Relaxed structures: amorphous SiO2/HfO2 with an oxide layer of 75% Nd and 25% V

Each slab has the added oxide between SiO2 below and HfO2 above. Learned potentials melted, quenched and relaxed it. DFT then relaxed only its middle, for up to 12 steps.

A slab (Hf24Nd6O110Si24V2), relaxed in r2SCAN:
166
Lattice="10.5 0 0 0 10.5 0 0 0 30" pbc="T T F"
O 3.967 4.629 5.336
O 3.258 1.998 5.572
O 1.226 3.705 5.628
O 4.621 7.228 5.669
Si 2.859 3.557 5.931
O 6.643 5.344 5.999
Si 5.016 5.669 6.083
O 6.356 9.007 6.334
O 9.648 1.973 6.4
O 9.304 4.615 6.379
O 8.404 7.239 6.437
O 3.869 9.921 6.388
Si 10.417 3.417 6.61
Si 4.815 8.59 6.603
O 8.76 9.915 6.561
Si 3.644 0.997 6.818
Si 8.084 5.656 6.764
Si 7.81 8.662 6.966
Si 8.967 0.831 7.348
O 5.014 1.647 7.407
O 2.965 3.715 7.543
O 4.716 5.544 7.661
O 7.546 1.38 7.907
O 2.458 1.23 7.96
O 0.539 3.223 8.129
O 4.599 8.04 8.133
O 2.336 6.853 8.316
O 8.011 5.58 8.393
Si 2.073 2.758 8.495
O 9.85 0.458 8.643
Si 6.07 1.26 8.554
Si 3.93 6.607 8.559
O 7.625 8.585 8.599
O 5.637 10.237 8.922
O 10.43 6.488 9.117
O 0.984 8.976 9.208
Si 1.255 7.4 9.387
Si 8.981 6.016 9.634
Si 6.509 9.141 9.701
Si 0.168 10.21 9.826
O 6.005 2.162 9.871
O 2.349 3.191 9.989
O 4.1 6.081 10.066
O 0.962 0.837 10.644
O 5.673 8.194 10.709
O 9.185 4.903 10.797
O 7.544 9.82 10.754
O 1.841 7.108 10.869
O 8.422 7.137 10.918
O 9.98 9.322 11.036
Si 3.157 6.292 11.375
Si 5.775 2.35 11.461
Si 2.747 3.322 11.536
Si 8.537 8.79 11.502
O 3.762 9.812 11.632
O 4.167 2.572 11.692
O 6.622 3.641 11.894
O 2.771 4.861 11.987
Si 4.736 8.638 12.023
Si 9.1 5.838 12.154
Si 0.769 1.176 12.255
O 3.948 7.215 12.433
O 6.087 1.139 12.464
O 1.721 2.501 12.466
O 9.727 1.391 12.598
O 10.321 6.603 12.722
O 8.453 8.872 13.074
O 1.475 0.051 13.181
O 8.111 5.246 13.237
Si 6.781 4.264 13.405
Nd 3.835 0.691 13.463
O 5.443 8.96 13.453
O 5.573 5.226 13.72
Nd 0.341 8.595 13.748
Nd 8 0.842 13.791
O 3.928 3.014 14.371
O 7.072 3.066 14.465
Nd 5.332 7.07 14.849
O 1.762 7.465 14.94
O 9.565 9.966 15.321
O 3.77 0.29 15.705
O 9.099 2.033 15.704
O 3.629 5.593 15.724
V 3.7 3.825 15.769
O 6.866 5.48 16.269
O 0.927 1.061 16.436
O 2.193 3.352 16.357
V 9.727 0.66 16.504
Hf 2.309 6.916 16.666
Nd 7.394 3.19 16.835
O 4.223 8.037 16.788
O 4.958 3.305 16.938
Hf 2.56 0.231 17.111
O 1.625 8.909 17.208
O 8.003 0.415 17.291
O 7.576 7.805 17.295
O 0.846 5.624 17.478
Si 7.077 6.315 17.603
Hf 1.287 3.826 18.182
O 10.144 10.449 18.364
O 5.69 6.596 18.478
Hf 8.263 9.323 18.487
O 2.803 1.946 18.591
O 10.099 2.752 18.647
O 3.2 4.647 18.566
Hf 4.612 8.371 18.686
O 6.364 2.319 18.823
O 7.745 5.319 18.759
O 2.763 7.293 18.838
O 9.792 7.932 18.884
Hf 4.511 3.152 18.981
O 3.248 9.911 19.047
O 6.141 9.689 19.125
Hf 1.079 8.685 19.185
Nd 9.786 5.952 20.027
Hf 9.914 1.252 20.089
O 1.243 4.7 20.101
O 8.339 10.311 20.245
Hf 6.624 0.945 20.267
Hf 2.853 5.839 20.267
Hf 2.654 0.867 20.394
O 4.828 4.588 20.44
Hf 6.28 6.029 20.374
O 1.006 10.19 20.472
O 4.581 1.761 20.663
O 4.694 7.342 20.683
O 1.17 2.144 20.807
O 8.172 2.211 20.801
O 7.904 7.15 20.791
O 1.221 7.298 20.76
O 2.877 0.885 22.427
O 6.374 0.887 22.425
O 9.872 0.885 22.422
O 2.876 6.135 22.425
O 6.37 6.136 22.427
O 9.875 6.134 22.422
O 2.878 3.412 22.618
O 6.371 3.413 22.619
O 9.876 3.41 22.617
O 2.877 8.662 22.618
O 6.373 8.664 22.617
O 9.875 8.662 22.617
Hf 1.127 2.296 22.905
Hf 4.624 2.295 22.909
Hf 8.123 2.297 22.907
Hf 1.125 7.548 22.904
Hf 4.625 7.545 22.908
Hf 8.124 7.548 22.907
Hf 2.877 4.882 24.009
Hf 6.374 4.881 24.011
Hf 9.876 4.882 24.006
Hf 2.877 10.131 24.009
Hf 6.375 10.133 24.009
Hf 9.876 10.135 24.007
O 1.121 0.928 24.379
O 4.629 0.926 24.385
O 8.127 0.926 24.382
O 1.128 3.734 24.433
O 4.623 3.732 24.44
O 8.124 3.732 24.433
O 1.122 6.176 24.376
O 4.625 6.175 24.383
O 8.127 6.173 24.377
O 1.127 8.986 24.43
O 4.626 8.983 24.436
O 8.124 8.984 24.433

A slab (Hf24Nd6O110Si24V2), relaxed in r2SCAN:
166
Lattice="10.5 0 0 0 10.5 0 0 0 30" pbc="T T F"
O 2.502 4.258 5.261
O 5.231 5.897 5.483
O 10.445 3.09 5.679
Si 3.899 4.96 5.91
O 7.493 2.953 6.105
O 7.966 6.501 6.14
O 4.702 3.563 6.238
Si 1.437 3.488 6.274
Si 9.06 3.06 6.62
Si 6.396 6.218 6.627
O 0.376 6.528 6.652
O 2.119 2.193 6.938
O 3.147 6.063 6.883
Si 6.14 3.351 6.987
Si 9.309 6.097 7.022
O 9.16 4.525 7.264
O 5.918 7.503 7.483
O 1.319 4.409 7.634
O 6.425 4.864 7.564
Si 1.668 5.991 7.573
O 9.197 1.808 7.653
O 5.834 2.175 8.057
O 5.696 10.062 8.221
O 3.481 0.656 8.303
Si 2.323 1.757 8.49
O 9.209 6.753 8.471
Si 6.169 8.598 8.642
Si 5.029 0.92 8.721
O 7.749 8.847 8.834
O 0.892 1.212 9.012
Si 9.854 1.72 9.135
O 1.892 6.64 9.053
O 2.981 2.834 9.488
O 9.183 0.399 9.835
O 5.381 8.112 9.902
O 9.543 3.018 10.009
Si 8.957 6.722 10.053
Si 8.463 9.502 10.143
O 5.328 1.035 10.327
O 7.449 6.299 10.476
O 3.307 5.149 10.564
O 9.916 5.532 10.576
O 9.339 8.217 10.643
Si 2.344 6.478 10.656
Si 2.827 3.649 10.874
Si 10.179 4.055 11.078
O 3.222 7.771 11.142
O 1.208 3.543 11.264
O 7.339 9.877 11.307
Si 4.766 8.105 11.361
Si 5.93 0.247 11.593
O 5.99 4.355 11.776
Si 6.629 5.799 11.809
O 1.441 6.268 11.954
O 4.905 9.561 12.056
O 3.417 2.965 12.181
O 5.601 7.019 12.205
O 9.573 3.801 12.562
O 6.303 1.115 12.881
O 7.748 5.774 13.013
O 10.022 0.234 13.463
Nd 1.485 2.343 13.616
Nd 5.264 3.21 13.58
Si 8.653 4.612 13.648
O 9.477 8.109 13.613
Si 10.488 9.326 14.047
Nd 7.624 9.881 14.033
Nd 2.341 6.413 14.072
O 1.561 9.016 14.236
O 3.575 1.417 14.287
O 4.605 5.526 14.344
O 7.765 3.434 14.382
O 1.81 4.256 14.612
O 9.532 5.328 14.77
O 5.262 9.767 15.121
Si 4.251 0.523 15.436
O 10.397 2.61 15.455
Hf 9.246 7.166 15.548
O 7.393 8.076 15.555
V 8.731 2.557 15.714
O 9.914 9.194 15.684
O 8.247 0.858 15.789
Si 4.727 5.432 15.941
O 0.833 6.973 15.884
O 5.353 1.482 16.189
O 5.405 3.959 16.188
O 3.466 8.018 16.272
Hf 1.657 8.894 16.395
O 3.075 0.12 16.503
O 3.232 5.487 16.564
Hf 5.682 8.537 16.73
Nd 1.013 4.6 16.882
O 5.501 6.521 16.873
O 0.649 0.126 17.152
Si 5.063 2.707 17.197
O 8.541 3.164 17.182
O 9.226 6.033 17.34
Hf 9.106 10.385 17.468
O 3.466 2.768 17.579
O 7.064 9.63 17.77
Hf 2.107 1.169 18.095
Hf 3.383 6.863 18.188
O 1.736 8.218 18.318
O 0.863 2.705 18.446
O 9.462 8.678 18.387
O 5.927 2.706 18.535
O 4.544 8.716 18.574
O 2.226 5.399 18.809
V 8.883 6.524 18.954
O 8.457 0.794 19.197
O 7.326 7.464 19.258
O 3.416 0.835 19.52
O 4.762 6.001 19.579
O 0.74 0.305 19.73
Nd 3.711 3.837 19.837
O 8.006 5.272 19.78
O 10.3 6.693 19.791
Hf 7.429 9.47 19.851
Hf 0.49 8.738 19.977
Hf 7.092 2.207 20.205
Hf 4.144 9.698 20.287
O 6.072 0.436 20.385
Hf 0.263 2.164 20.364
Hf 6.409 6.255 20.607
O 8.983 2.946 20.782
O 2.361 8.793 20.811
O 1.877 3.178 20.904
O 5.845 3.696 20.894
O 5.783 8.417 20.889
O 9.114 8.97 20.885
O 0.367 1.942 22.496
O 3.865 1.942 22.496
O 7.367 1.944 22.495
O 0.368 7.192 22.498
O 3.866 7.192 22.499
O 7.37 7.193 22.498
O 0.373 4.469 22.692
O 3.872 4.468 22.692
O 7.372 4.47 22.69
O 0.371 9.718 22.692
O 3.87 9.717 22.692
O 7.371 9.719 22.689
Hf 2.121 3.353 22.982
Hf 5.622 3.355 22.98
Hf 9.121 3.355 22.98
Hf 2.12 8.604 22.983
Hf 5.621 8.605 22.981
Hf 9.12 8.605 22.982
Hf 0.371 0.691 24.08
Hf 3.872 0.691 24.08
Hf 7.372 0.691 24.078
Hf 0.373 5.94 24.082
Hf 3.873 5.938 24.082
Hf 7.373 5.94 24.081
O 2.117 1.983 24.455
O 5.619 1.985 24.451
O 9.118 1.985 24.451
O 2.124 4.792 24.507
O 5.624 4.793 24.506
O 9.122 4.793 24.506
O 2.118 7.233 24.457
O 5.619 7.234 24.454
O 9.121 7.234 24.455
O 2.122 10.042 24.506
O 5.623 10.043 24.505
O 9.121 10.043 24.506

A slab (Hf24Nd6O110Si24V2), relaxed in r2SCAN:
166
Lattice="10.5 0 0 0 10.5 0 0 0 29" pbc="T T F"
O 4.016 4.548 5.146
O 9.2 5.596 5.218
O 5.059 8.904 5.226
O 1.372 5.433 5.265
O 3.246 7.139 5.325
O 6.581 5.103 5.352
O 7.426 7.683 5.391
O 5.934 2.507 5.509
O 7.062 10.428 5.464
O 8.515 2.015 5.613
O 2.529 9.743 5.604
Si 2.9 5.617 5.733
O 0.161 3.307 5.785
Si 5.436 4.038 5.817
Si 7.759 6.128 5.8
O 0.315 0.647 5.915
Si 0.003 4.905 5.939
Si 3.629 8.592 5.897
Si 6.535 8.962 5.892
Si 7.073 1.446 6.043
Si 9.963 1.967 6.315
Si 1.467 10.311 6.688
O 5.168 4.098 7.432
O 2.956 5.472 7.358
O 7.894 6.068 7.411
O 0.84 8.974 7.407
O 10.377 5.223 7.537
O 3.792 8.636 7.533
O 6.391 8.9 7.531
O 7.075 1.338 7.661
O 2.117 0.875 7.762
O 9.82 1.981 7.935
O 5.305 6.587 7.892
O 4.625 1.343 8.241
Si 4.356 5.309 8.156
Si 5.158 8.145 8.274
Si 9.157 5.873 8.39
O 9.61 7.466 8.806
Si 3.155 1.223 8.944
Si 6.083 1.25 8.934
Si 0.079 8.791 8.861
O 10.002 10.3 9.328
Si 9.757 1.431 9.433
O 2.91 2.648 9.663
O 9.221 4.9 9.704
O 3.998 5.051 9.682
O 4.919 8.299 9.82
O 6.457 10.455 9.851
O 6.046 2.489 10.017
O 1.239 8.505 9.976
O 2.982 0.067 10.097
O 0.232 2.491 10.207
O 8.427 1.799 10.278
Si 2.875 4.107 10.345
O 1.4 4.757 10.254
Si 10.429 4.093 10.556
Si 2.163 9.426 10.914
Si 7.161 2.298 11.18
Si 4.734 8.102 11.414
Si 6.865 10.037 11.411
O 8.136 9.094 11.591
O 3.167 8.487 11.792
O 3.408 4.095 11.912
O 5.126 6.657 11.853
O 10.063 4.246 12.097
O 5.575 9.308 12.087
O 1.189 10.087 12.054
O 6.973 1.002 12.167
O 7.235 3.54 12.182
O 2.138 1.976 12.581
Si 1.362 0.714 13.194
Si 2.854 3.277 13.225
Nd 5.536 4.992 13.177
Nd 8.822 7.866 13.357
O 0.784 7.068 13.567
Nd 9.044 3.092 13.694
O 10.448 1.091 13.882
O 7.234 6.333 13.939
O 1.691 4.148 14
O 4.152 3.036 14.136
O 7.621 9.553 14.427
O 2.17 0.199 14.511
V 0.805 5.623 14.507
O 3.979 6.424 14.659
O 9.685 5.142 14.784
Nd 2.533 8.35 14.776
O 7.323 3.895 15.199
O 4.997 9.986 15.41
V 6.647 10.104 15.655
Hf 7.599 5.805 15.839
O 8.805 7.394 15.755
O 0.348 9.129 15.811
O 6.905 1.297 15.86
O 1.583 6.176 15.884
Hf 0.503 0.651 15.964
O 9.691 2.238 16.103
Nd 4.413 1.92 16.213
Hf 3.744 5.884 16.541
O 3.374 3.956 16.712
Hf 7.952 2.882 16.886
O 5.813 5.88 16.947
O 3.161 8.201 17.027
O 2.169 0.974 17.097
O 7.207 9.113 17.069
Hf 9.423 8.522 17.2
O 8.628 4.797 17.372
O 9.749 0.026 17.563
O 5.991 3.121 17.6
O 10.331 7.239 18.333
O 5.874 0.504 18.38
O 2.83 6.036 18.404
Nd 2.44 3.858 18.838
O 8.068 2.159 18.867
O 7.589 7.175 18.888
Hf 6.263 9.117 18.906
Hf 2.903 7.93 18.955
Hf 2.397 0.547 19.118
O 3.845 1.948 19.077
Hf 9.373 5.697 19.133
Hf 6.077 5.772 19.076
O 4.957 7.446 19.157
Hf 9.456 0.9 19.309
Hf 5.829 2.232 19.33
O 0.789 1.725 19.386
O 1.301 9.371 19.494
O 4.039 9.644 19.629
O 4.667 4.321 19.705
O 0.454 4.612 19.652
O 7.979 9.84 19.725
O 7.655 4.623 19.763
O 2.551 0.581 21.328
O 6.054 0.58 21.326
O 9.55 0.581 21.331
O 2.552 5.829 21.317
O 6.054 5.83 21.316
O 9.552 5.829 21.315
O 2.552 3.3 21.515
O 6.05 3.301 21.516
O 9.551 3.302 21.517
O 2.552 8.555 21.52
O 6.051 8.554 21.52
O 9.552 8.554 21.521
Hf 0.802 4.415 21.797
Hf 4.301 4.414 21.8
Hf 7.8 4.416 21.798
Hf 0.802 9.669 21.813
Hf 4.303 9.667 21.81
Hf 7.802 9.668 21.811
Hf 2.551 1.832 22.91
Hf 6.051 1.829 22.909
Hf 9.55 1.833 22.912
Hf 2.551 7.077 22.902
Hf 6.051 7.077 22.902
Hf 9.551 7.075 22.903
O 0.802 0.535 23.288
O 4.306 0.533 23.284
O 7.8 0.534 23.287
O 0.802 2.977 23.327
O 4.3 2.975 23.331
O 7.799 2.977 23.328
O 0.801 5.781 23.273
O 4.303 5.78 23.273
O 7.804 5.782 23.273
O 0.802 8.221 23.331
O 4.3 8.221 23.332
O 7.799 8.222 23.331

A slab (Hf24Nd6O110Si24V2), relaxed in r2SCAN:
166
Lattice="10.5 0 0 0 10.5 0 0 0 30" pbc="T T F"
O 6.726 3.791 5.389
O 4.233 2.712 5.459
O 1.91 1.123 5.848
O 9.252 4.657 5.885
Si 5.255 3.833 6.074
O 4.84 5.424 6.053
O 0.233 6.815 6.202
O 0.331 9.541 6.224
Si 3.357 1.663 6.375
Si 7.985 3.82 6.417
O 4.16 0.255 6.603
O 8.288 2.269 6.736
O 8.543 8.26 6.678
Si 10.364 5.351 6.84
Si 10.164 8.204 6.837
Si 1.011 0.326 6.95
O 1.026 4.237 6.983
O 6.202 9.382 7.077
O 4.175 7.852 7.209
Si 4.406 6.244 7.419
Si 4.647 9.438 7.456
O 10.489 1.35 7.655
O 2.946 2.609 7.656
O 5.408 3.419 7.671
Si 7.622 9.087 7.731
O 7.623 4.59 7.807
O 3.037 5.492 7.809
Si 8.918 1.454 7.974
Si 2.288 4.052 7.984
O 8.337 10.475 8.067
O 1.908 10.267 8.174
O 9.9 5.67 8.373
O 10.433 8.205 8.451
O 5.475 5.844 8.627
Si 6.268 4.406 8.66
O 4.267 9.809 8.997
O 7.386 8.302 9.116
O 8.599 2.178 9.371
Si 10.288 6.881 9.379
Si 2.736 9.996 9.545
O 1.913 4.015 9.563
O 6.59 3.85 10.106
O 1.033 6.41 10.298
O 2.943 0.789 10.515
Si 7.561 2.606 10.537
O 2.13 8.855 10.482
O 9.308 7.458 10.6
O 6.539 1.357 10.734
Si 7.751 8.019 10.653
Si 1.671 4.977 10.837
O 7.367 9.419 11.331
O 3.059 5.448 11.57
O 7.062 6.942 11.633
O 10.148 10.485 11.682
Si 6.59 0.22 11.854
O 8.301 2.977 11.876
O 0.699 4.369 11.925
Si 3.448 0.755 12.029
O 5 0.032 12.289
Nd 1.033 8.586 12.376
O 3.336 2.308 12.464
O 5.137 6.13 13.047
V 9.348 0.423 13.071
O 7.548 0.61 13.114
Si 3.626 5.655 13.057
O 2.646 10.284 13.082
Si 6.6 6.819 13.21
Nd 9.525 4.098 13.271
O 2.79 6.92 13.751
O 10.118 1.739 13.857
Si 3.382 2.759 14.033
O 3.515 4.376 14.027
O 7.539 5.755 14.017
O 10.384 6.533 13.964
O 6.422 8.249 14.002
O 9.861 9.602 14.053
O 4.763 1.952 14.439
Nd 4.545 9.603 14.597
O 2.215 2.287 14.96
O 2.157 8.87 15.219
Si 2.615 7.334 15.374
Nd 1.053 0.47 15.49
V 10.383 6.132 15.573
O 6.598 0.602 15.688
O 9.619 4.613 15.694
Si 5.385 1.644 15.941
Nd 7.901 9.211 16.033
O 1.588 6.279 16.054
O 4.034 7.305 16.122
Nd 6.937 5.235 16.211
O 4.284 0.521 16.504
O 5.455 3.196 16.526
O 9.467 7.27 16.488
O 9.682 0.127 16.623
O 6.539 7.293 16.852
Hf 4.84 7.466 18.087
O 8.236 5.147 18.163
O 0.562 2.012 18.306
O 5.447 5.368 18.278
O 3.415 9.008 18.261
O 8.546 8.985 18.335
O 5.925 9.235 18.265
O 3.32 1.928 18.386
O 8.56 2.029 18.384
O 0.339 5.47 18.439
O 0.581 8.925 18.415
O 5.857 1.799 18.513
Hf 9.755 0.279 18.624
Hf 4.666 3.461 18.554
Hf 9.785 7.313 18.647
Hf 4.458 0.211 18.684
Hf 9.674 3.691 18.773
O 3.035 6.931 19.437
O 3.011 3.951 19.678
Hf 1.882 1.947 19.828
Hf 7.026 5.46 19.829
Hf 2.018 8.866 19.791
Hf 7.232 1.917 19.944
Hf 1.776 5.487 19.905
Hf 7.151 8.975 19.879
O 8.314 7.103 20.005
O 3.009 0.164 20.13
O 8.306 0.194 20.135
O 5.785 7.259 20.139
O 8.302 3.76 20.246
O 0.534 0.273 20.296
O 5.761 3.688 20.285
O 5.763 0.138 20.391
O 0.511 3.657 20.35
O 0.561 7.245 20.35
O 1.677 1.96 21.992
O 6.926 1.963 21.991
O 1.674 5.451 21.993
O 6.925 5.453 21.993
O 1.672 8.951 21.989
O 6.922 8.956 21.988
O 4.399 1.953 22.192
O 9.647 1.954 22.186
O 4.396 5.451 22.192
O 9.647 5.453 22.189
O 4.394 8.949 22.186
O 9.646 8.955 22.18
Hf 0.26 0.204 22.471
Hf 5.508 0.201 22.473
Hf 0.263 3.704 22.476
Hf 5.513 3.703 22.479
Hf 0.259 7.203 22.472
Hf 5.508 7.201 22.475
Hf 2.924 1.95 23.579
Hf 8.175 1.952 23.575
Hf 2.923 5.448 23.581
Hf 8.174 5.453 23.578
Hf 2.922 8.947 23.576
Hf 8.174 8.953 23.571
O 1.626 0.205 23.945
O 6.877 0.207 23.945
O 1.626 7.2 23.948
O 6.878 7.208 23.946
O 4.067 0.195 23.998
O 9.319 0.201 23.996
O 1.629 3.703 23.953
O 4.072 3.699 24.005
O 6.88 3.706 23.955
O 9.322 3.702 23.999
O 4.067 7.2 24.003
O 9.319 7.206 23.997

A slab (Hf24Nd6O110Si24V2), relaxed in r2SCAN:
166
Lattice="10.5 0 0 0 10.5 0 0 0 30" pbc="T T F"
O 2.177 1.953 5.136
O 4.917 3.121 5.399
O 10.025 1.533 5.554
O 7.594 2.522 5.651
O 1.139 9.95 5.656
O 7.888 10.375 5.784
Si 1.027 1.058 5.915
Si 3.613 2.255 5.909
O 4.228 0.771 6.083
Si 8.544 1.323 6.199
Si 6.32 3.353 6.236
O 6.665 4.953 6.243
O 7.317 7.693 6.181
O 0.892 7.412 6.395
O 9.104 5.886 6.516
O 3.289 8.769 6.534
O 0.946 4.78 6.737
Si 1.653 8.799 6.704
Si 7.544 6.204 6.823
Si 7.343 9.203 6.784
Si 0.102 6.146 7.045
Si 4.272 9.977 7.053
O 3.107 3.1 7.21
O 5.803 9.532 7.175
O 1.308 1.248 7.52
O 6.145 2.661 7.714
Si 2.081 4.221 7.745
O 8.712 1.345 7.844
O 3.034 5.487 8.1
O 8.376 9.32 8.064
O 1.35 9.315 8.245
O 3.615 0.023 8.438
O 7.179 6.339 8.402
Si 2.012 0.276 8.632
O 10.498 6.438 8.625
Si 8.544 0.18 8.968
O 5.196 4.596 9.053
Si 5.708 3.092 9.242
O 1.448 3.814 9.169
O 4.818 7.129 9.238
Si 4.071 5.707 9.275
Si 6.375 6.916 9.702
O 7.259 0.356 9.941
O 4.458 2.288 9.94
O 9.827 10.275 9.899
O 2.099 0.951 10.119
O 7.021 3.148 10.169
Si 10.046 6.146 10.157
O 6.998 8.31 10.157
O 8.857 5.059 10.256
Si 1.887 4.503 10.575
O 3.211 5.435 10.611
O 9.761 7.624 10.785
Si 3.221 1.856 10.925
O 6.26 6.008 11.039
Si 6.953 9.66 11.037
Si 8.243 3.751 11.064
O 0.717 5.475 11.074
Si 9.77 9.194 11.124
O 2.294 3.197 11.447
O 9.262 2.607 11.488
O 8.384 9.612 11.928
O 5.729 9.833 11.974
O 0.416 9.672 12.158
O 3.715 1.431 12.384
O 7.608 4.351 12.46
Si 6.268 5.318 12.512
O 4.941 4.576 13.035
Nd 9.393 1.213 13.233
O 0.828 7.483 13.476
Si 1.089 9.091 13.559
O 6.66 6.394 13.683
Nd 2.759 3.16 13.809
O 2.602 9.486 13.757
O 0.984 1.65 13.889
Nd 4.729 10.368 13.877
O 0.06 4.887 13.984
O 6.617 1.3 14.533
O 2.659 5.473 14.451
V 1.082 6.082 14.528
O 0.126 9.748 14.741
Nd 8.498 5.823 14.929
Nd 5.035 5.524 15.259
O 3.431 1.22 15.435
O 9.01 2.026 15.384
O 7.1 3.957 15.397
O 8.471 8.117 15.646
Hf 1.34 0.768 15.68
V 7.372 2.281 15.704
O 4.177 3.595 15.95
O 5.347 8.943 15.864
O 0.372 6.569 16.009
O 1.728 2.721 16.282
O 2.159 9.523 16.509
Si 3.307 2.442 16.594
O 6.898 6.25 16.629
O 3.7 6.758 16.718
Hf 7.013 8.37 16.911
Nd 10.28 8.679 16.997
Hf 3.784 8.705 17.168
O 0.163 0.534 17.394
O 6.924 1.892 17.365
O 7.911 9.902 17.853
O 3.505 1.857 18.047
O 8.461 7.392 18.367
O 5.539 7.472 18.45
O 8.856 4.6 18.501
O 1.859 5.082 18.453
Hf 7.094 5.603 18.539
O 5.291 4.779 18.553
Hf 3.627 5.887 18.554
O 4.923 9.899 18.601
O 2.506 7.907 18.676
Hf 7.126 0.847 19.052
Hf 0.179 0.965 19.334
Hf 0.18 4.585 19.269
Hf 3.816 0.735 19.612
O 1.157 2.691 19.592
O 1.912 0.024 19.723
O 8.795 1.757 19.701
O 10.342 9.2 19.821
O 5.487 1.832 19.923
Hf 8.71 8.074 20.208
Hf 5.373 8.256 20.29
O 10.484 6.375 20.353
O 7.081 6.566 20.421
Hf 1.909 8.575 20.387
O 7.118 9.335 20.352
O 3.748 6.583 20.462
O 3.743 9.311 20.822
O 7.089 3.942 21.241
O 3.565 3.923 21.288
O 0.006 3.973 21.285
O 0.083 1.383 21.574
O 7.154 1.444 21.645
O 3.455 1.476 21.556
Hf 8.738 2.79 21.749
Hf 5.359 2.915 21.725
Hf 1.824 2.929 21.759
O 1.812 7.355 22.164
O 5.314 7.354 22.158
O 8.826 7.351 22.163
Hf 0.083 5.817 22.362
Hf 3.583 5.82 22.361
Hf 7.088 5.818 22.36
O 1.816 9.925 22.84
O 5.322 9.927 22.829
O 8.816 9.921 22.843
O 1.832 4.832 22.859
O 5.333 4.834 22.858
O 8.832 4.828 22.868
Hf 0.062 0.524 23.388
Hf 3.564 0.526 23.378
Hf 7.065 0.525 23.389
O 1.822 1.862 23.543
O 5.321 1.861 23.545
O 8.823 1.858 23.561
Hf 1.819 8.257 23.969
Hf 5.32 8.262 23.964
Hf 8.822 8.254 23.971
O 0.073 7.003 24.107
O 3.573 7.007 24.101
O 7.073 7.009 24.098
O 0.069 9.444 24.689
O 3.575 9.448 24.681
O 7.062 9.447 24.689
